Relaxed crystal structures

BaCu10P4 (C2/m), relaxed in r2SCAN:
{"group": "C2/m", "cell": {"a": 23.49, "b": 3.815, "c": 9.576, "beta": 94.09}, "sites": [["Ba", "4i", 0.1424, 0, 0.2846], ["Cu", "4i", 0.0494, 0, 0.5778], ["Cu", "4i", 0.0593, 0, 0.946], ["Cu", "4i", 0.1528, 0, 0.6512], ["Cu", "4i", 0.1682, 0, 0.9298], ["Cu", "4i", 0.2764, 0, 0.9323], ["Cu", "4i", 0.2862, 0, 0.4628], ["Cu", "4i", 0.2825, 0, 0.196], ["Cu", "4i", 0.4012, 0, 0.2246], ["Cu", "4i", 0.466, 0, 0.8812], ["Cu", "4i", 0.4734, 0, 0.6159], ["P", "4i", 0.0071, 0, 0.2369], ["P", "4i", 0.2486, 0, 0.6856], ["P", "4i", 0.3792, 0, 0.9916], ["P", "4i", 0.3919, 0, 0.4607]]}

Ba4Cu40P16N (P1), no spin, relaxed in r2SCAN:
{"group": "P1", "cell": {"a": 11.92, "b": 7.644, "c": 9.63, "alpha": 89.99, "beta": 93.72, "gamma": 80.75}, "sites": [["Ba", "1a", 0.2848, 0.9288, 0.2846], ["Ba", "1a", 0.2927, 0.4268, 0.2743], ["Ba", "1a", 0.7153, 0.0707, 0.7204], ["Ba", "1a", 0.7155, 0.5712, 0.7207], ["Cu", "1a", 0.1015, 0.9738, 0.5756], ["Cu", "1a", 0.1016, 0.4751, 0.5792], ["Cu", "1a", 0.9016, 0.0245, 0.4328], ["Cu", "1a", 0.9024, 0.5239, 0.4267], ["Cu", "1a", 0.11, 0.9728, 0.9446], ["Cu", "1a", 0.1065, 0.4736, 0.9535], ["Cu", "1a", 0.8884, 0.0273, 0.0585], ["Cu", "1a", 0.8903, 0.5266, 0.0577], ["Cu", "1a", 0.3054, 0.9234, 0.6549], ["Cu", "1a", 0.3076, 0.4234, 0.6506], ["Cu", "1a", 0.697, 0.0779, 0.3544], ["Cu", "1a", 0.6965, 0.5734, 0.3538], ["Cu", "1a", 0.3365, 0.9158, 0.9382], ["Cu", "1a", 0.3176, 0.421, 0.9229], ["Cu", "1a", 0.6737, 0.0793, 0.0801], ["Cu", "1a", 0.675, 0.583, 0.0801], ["Cu", "1a", 0.5548, 0.8613, 0.938], ["Cu", "1a", 0.5635, 0.3589, 0.9381], ["Cu", "1a", 0.4531, 0.1301, 0.0696], ["Cu", "1a", 0.4532, 0.6431, 0.0694], ["Cu", "1a", 0.5716, 0.8569, 0.4717], ["Cu", "1a", 0.5722, 0.3569, 0.4729], ["Cu", "1a", 0.4274, 0.1424, 0.544], ["Cu", "1a", 0.4275, 0.6436, 0.544], ["Cu", "1a", 0.5658, 0.8582, 0.1996], ["Cu", "1a", 0.5757, 0.3565, 0.2151], ["Cu", "1a", 0.4306, 0.1423, 0.8061], ["Cu", "1a", 0.4311, 0.6423, 0.8061], ["Cu", "1a", 0.8033, 0.7984, 0.2277], ["Cu", "1a", 0.8032, 0.2996, 0.2286], ["Cu", "1a", 0.1985, 0.2077, 0.7757], ["Cu", "1a", 0.197, 0.6935, 0.7754], ["Cu", "1a", 0.9355, 0.7674, 0.882], ["Cu", "1a", 0.9367, 0.2635, 0.8812], ["Cu", "1a", 0.0577, 0.2321, 0.1222], ["Cu", "1a", 0.0574, 0.7392, 0.1219], ["Cu", "1a", 0.9449, 0.7614, 0.6162], ["Cu", "1a", 0.9473, 0.2649, 0.6177], ["Cu", "1a", 0.0572, 0.2367, 0.388], ["Cu", "1a", 0.0572, 0.7343, 0.3878], ["P", "1a", 0.0133, 0.9965, 0.2487], ["P", "1a", 0.0183, 0.4956, 0.2445], ["P", "1a", 0.9853, 0.0023, 0.7556], ["P", "1a", 0.9856, 0.5039, 0.7599], ["P", "1a", 0.4971, 0.8757, 0.6953], ["P", "1a", 0.4982, 0.3754, 0.6921], ["P", "1a", 0.5063, 0.1146, 0.3275], ["P", "1a", 0.506, 0.6324, 0.3275], ["P", "1a", 0.7623, 0.8093, 0.9941], ["P", "1a", 0.7656, 0.308, 0.995], ["P", "1a", 0.2287, 0.184, 0.0084], ["P", "1a", 0.2286, 0.7019, 0.008], ["P", "1a", 0.7829, 0.8033, 0.463], ["P", "1a", 0.7848, 0.3043, 0.4657], ["P", "1a", 0.2192, 0.1954, 0.5404], ["P", "1a", 0.2195, 0.6946, 0.5401], ["N", "1a", 0.4453, 0.3886, 0.0692]]}

Ba4Cu40P16O (P1), no spin, relaxed in r2SCAN:
{"group": "P1", "cell": {"a": 11.888, "b": 7.671, "c": 9.604, "alpha": 89.99, "beta": 92.87, "gamma": 80.69}, "sites": [["Ba", "1a", 0.2848, 0.9288, 0.2846], ["Ba", "1a", 0.2938, 0.4263, 0.2725], ["Ba", "1a", 0.7131, 0.0709, 0.7245], ["Ba", "1a", 0.7132, 0.5723, 0.7247], ["Cu", "1a", 0.1, 0.9747, 0.5773], ["Cu", "1a", 0.1004, 0.4751, 0.5783], ["Cu", "1a", 0.9025, 0.0247, 0.4373], ["Cu", "1a", 0.9037, 0.5238, 0.4269], ["Cu", "1a", 0.1128, 0.9721, 0.9409], ["Cu", "1a", 0.0989, 0.4755, 0.9595], ["Cu", "1a", 0.8885, 0.0267, 0.0594], ["Cu", "1a", 0.889, 0.5286, 0.0593], ["Cu", "1a", 0.3028, 0.9246, 0.6558], ["Cu", "1a", 0.306, 0.4237, 0.6474], ["Cu", "1a", 0.6989, 0.0759, 0.3607], ["Cu", "1a", 0.6983, 0.5752, 0.3596], ["Cu", "1a", 0.3374, 0.9151, 0.9387], ["Cu", "1a", 0.3066, 0.4236, 0.9137], ["Cu", "1a", 0.6734, 0.079, 0.086], ["Cu", "1a", 0.6741, 0.5835, 0.0858], ["Cu", "1a", 0.5545, 0.8608, 0.9393], ["Cu", "1a", 0.5656, 0.3586, 0.9449], ["Cu", "1a", 0.4517, 0.1222, 0.0736], ["Cu", "1a", 0.4519, 0.6512, 0.0738], ["Cu", "1a", 0.5698, 0.8574, 0.4719], ["Cu", "1a", 0.5701, 0.3579, 0.482], ["Cu", "1a", 0.4265, 0.141, 0.5428], ["Cu", "1a", 0.4262, 0.646, 0.5429], ["Cu", "1a", 0.5687, 0.8574, 0.2023], ["Cu", "1a", 0.5894, 0.3524, 0.2273], ["Cu", "1a", 0.4232, 0.1425, 0.8063], ["Cu", "1a", 0.4235, 0.6458, 0.8064], ["Cu", "1a", 0.8067, 0.798, 0.2308], ["Cu", "1a", 0.8123, 0.2978, 0.2336], ["Cu", "1a", 0.1861, 0.2167, 0.7733], ["Cu", "1a", 0.187, 0.6925, 0.7732], ["Cu", "1a", 0.9349, 0.7673, 0.8839], ["Cu", "1a", 0.9338, 0.265, 0.8838], ["Cu", "1a", 0.0598, 0.2283, 0.1225], ["Cu", "1a", 0.0588, 0.7425, 0.1223], ["Cu", "1a", 0.9452, 0.7609, 0.6189], ["Cu", "1a", 0.9463, 0.2656, 0.62], ["Cu", "1a", 0.0567, 0.2371, 0.3882], ["Cu", "1a", 0.0568, 0.7342, 0.3879], ["P", "1a", 0.0126, 0.9973, 0.2494], ["P", "1a", 0.0202, 0.4949, 0.2412], ["P", "1a", 0.9821, 0.004, 0.7587], ["P", "1a", 0.9842, 0.5037, 0.7622], ["P", "1a", 0.4945, 0.8764, 0.6978], ["P", "1a", 0.4945, 0.3764, 0.7029], ["P", "1a", 0.508, 0.1173, 0.3256], ["P", "1a", 0.5074, 0.6285, 0.3257], ["P", "1a", 0.7612, 0.8098, 0.9978], ["P", "1a", 0.7616, 0.3089, 1.0021], ["P", "1a", 0.232, 0.1822, 0.0048], ["P", "1a", 0.2312, 0.7016, 0.0052], ["P", "1a", 0.7838, 0.8029, 0.4671], ["P", "1a", 0.7843, 0.3052, 0.4697], ["P", "1a", 0.2187, 0.1952, 0.5394], ["P", "1a", 0.2186, 0.6954, 0.5391], ["O", "1a", 0.4358, 0.3908, 0.0684]]}

BaCu10P4 (C2/m), relaxed in PBEsol:
{"group": "C2/m", "cell": {"a": 23.029, "b": 3.794, "c": 9.503, "beta": 93.78}, "sites": [["Ba", "4i", 0.1423, 0, 0.2845], ["Cu", "4i", 0.0498, 0, 0.5704], ["Cu", "4i", 0.0565, 0, 0.9519], ["Cu", "4i", 0.1518, 0, 0.6562], ["Cu", "4i", 0.1665, 0, 0.9306], ["Cu", "4i", 0.2767, 0, 0.9312], ["Cu", "4i", 0.2861, 0, 0.4632], ["Cu", "4i", 0.2853, 0, 0.1969], ["Cu", "4i", 0.4099, 0, 0.2254], ["Cu", "4i", 0.4691, 0, 0.8804], ["Cu", "4i", 0.4737, 0, 0.616], ["P", "4i", 0.0066, 0, 0.2408], ["P", "4i", 0.249, 0, 0.6873], ["P", "4i", 0.38, 0, 0.9912], ["P", "4i", 0.3908, 0, 0.4614]]}
